Relaxed structures from a DFT study of Zr in place of Hf at the 180° domain wall on (010) in polar orthorhombic (Pca21) Hf0.5Zr0.5O2

They can include metastable forms and reference structures, such as a clean host or a free molecule. Learned potentials proposed many of the starting structures, and made any amorphous part.

The defect with the wall at one place (Hf27O112Zr29), relaxed in r2SCAN+rVV10:
168
Lattice="5.0325 5.3034 0 -5.0325 5.3034 0 0.0008 0.0001 35.5588" pbc="T T T"
O -1.209 1.385 0.211
O -3.74 6.572 0.215
O 1.292 6.572 0.215
O -1.208 6.688 0.211
Hf 0.072 2.83 1.167
Zr -2.446 5.125 1.173
Zr 2.587 5.125 1.173
Hf 0.073 8.134 1.167
O -3.1 3.309 2.136
O 1.933 3.31 2.137
O -0.574 4.593 2.165
O -0.574 9.896 2.165
O -0.561 1.941 2.895
O -3.089 5.963 2.921
O 1.943 5.963 2.921
O -0.562 7.245 2.895
Hf 0.102 0.17 3.888
Hf 0.102 5.474 3.888
Zr -2.415 7.783 3.881
Zr 2.618 7.783 3.881
O -1.151 3.875 4.88
O -3.682 4.074 4.879
O 1.351 4.074 4.879
O -1.151 9.178 4.879
O -1.151 1.221 5.262
O 1.351 1.425 5.264
O -1.151 6.524 5.262
O 1.351 6.728 5.264
Hf 0.097 2.817 6.253
Zr -2.418 5.135 6.26
Zr 2.615 5.135 6.261
Hf 0.097 8.121 6.254
O -3.12 3.329 7.246
O 1.913 3.329 7.246
O -0.593 4.572 7.273
O -0.593 9.876 7.272
O -0.592 1.921 7.954
O -3.118 5.98 7.98
O 1.914 5.98 7.981
O -0.592 7.224 7.954
Hf 0.102 0.165 8.97
Hf 0.102 5.468 8.971
Zr -2.414 7.787 8.965
Zr 2.619 7.787 8.965
O -1.147 3.865 9.972
O -3.678 4.083 9.971
O 1.355 4.083 9.971
O -1.147 9.169 9.971
O -1.146 1.213 10.342
O 1.355 1.431 10.344
O -1.146 6.517 10.342
O 1.355 6.735 10.344
Hf 0.102 2.815 11.343
Zr -2.414 5.136 11.349
Zr 2.62 5.136 11.35
Hf 0.102 8.119 11.342
O -3.12 3.33 12.337
O 1.912 3.33 12.336
O -0.594 4.57 12.363
O -0.593 9.874 12.363
O -0.593 1.919 13.04
O -0.594 7.222 13.039
O -3.12 5.981 13.067
O 1.912 5.982 13.067
Hf 0.101 0.164 14.061
Hf 0.101 5.469 14.058
Zr -2.414 7.788 14.054
Zr 2.62 7.788 14.053
O -1.147 3.867 15.061
O -3.678 4.082 15.061
O 1.354 4.083 15.059
O -1.147 9.169 15.058
O -1.146 1.214 15.432
O 1.356 1.431 15.434
O -1.145 6.519 15.431
O 1.356 6.735 15.433
Hf 0.104 2.819 16.432
Zr -2.41 5.135 16.439
Zr 2.614 5.137 16.437
Hf 0.102 8.118 16.431
O -3.122 3.336 17.43
O 1.915 3.331 17.427
O -0.587 4.579 17.448
O -0.598 9.877 17.442
O -0.596 1.932 18.131
O -0.585 7.231 18.136
O -3.103 5.988 18.16
O 1.919 5.983 18.161
Zr 0.097 0.162 19.149
Zr -2.413 7.787 19.149
Zr 2.617 7.79 19.149
Hf 0.102 5.47 19.154
O -1.145 3.876 20.145
O 1.355 4.079 20.145
O -3.672 4.071 20.155
O -1.151 9.167 20.16
O -1.149 1.231 20.536
O -1.143 6.524 20.529
O -3.67 6.731 20.538
O 1.356 6.725 20.531
Hf 0.106 2.824 21.523
Zr -2.409 5.133 21.53
Zr 2.622 5.131 21.532
Hf 0.108 8.123 21.526
O -3.084 3.312 22.495
O 1.944 3.316 22.496
O -0.558 4.595 22.516
O -0.557 9.897 22.518
O -0.569 1.943 23.247
O -0.571 7.245 23.249
O -3.094 5.962 23.277
O 1.935 5.963 23.276
Hf 0.077 0.18 24.244
Hf 0.077 5.483 24.245
Zr -2.442 7.778 24.239
Zr 2.592 7.778 24.241
O 1.296 3.921 25.199
O -1.204 4.037 25.201
O 3.828 4.037 25.202
O 1.296 9.225 25.198
O -1.176 1.268 25.632
O -1.176 6.572 25.633
O -3.708 6.69 25.629
O 1.325 6.689 25.628
Hf 0.043 2.832 26.584
Zr -2.472 5.126 26.59
Zr 2.561 5.125 26.59
Hf 0.043 8.136 26.584
O -1.82 3.309 27.551
O -4.346 4.596 27.58
O 0.686 4.596 27.58
O -1.82 8.612 27.551
O 0.675 1.944 28.314
O -1.829 5.963 28.34
O 3.203 5.963 28.339
O 0.675 7.247 28.313
Hf 0.017 0.173 29.305
Hf 0.017 5.477 29.305
Zr -2.5 7.782 29.299
Zr 2.533 7.782 29.299
O 1.268 3.882 30.288
O -1.233 4.068 30.286
O 3.799 4.069 30.287
O 1.269 9.186 30.288
O -1.233 1.417 30.685
O -3.764 6.534 30.683
O 1.268 6.534 30.683
O -1.233 6.72 30.685
Hf 0.016 2.825 31.665
Zr -2.5 5.131 31.671
Zr 2.532 5.13 31.671
Hf 0.016 8.128 31.665
O -1.83 3.311 32.632
O -1.83 8.615 32.632
O -4.359 4.596 32.657
O 0.674 4.596 32.657
O 0.685 1.944 33.392
O -1.822 5.96 33.42
O 3.21 5.96 33.42
O 0.685 7.248 33.392
Hf 0.04 0.179 34.386
Hf 0.04 5.483 34.386
Zr -2.474 7.776 34.38
Zr 2.558 7.776 34.381
O -1.179 3.92 35.339
O -3.711 4.037 35.343
O 1.321 4.037 35.343
O -1.18 9.224 35.34
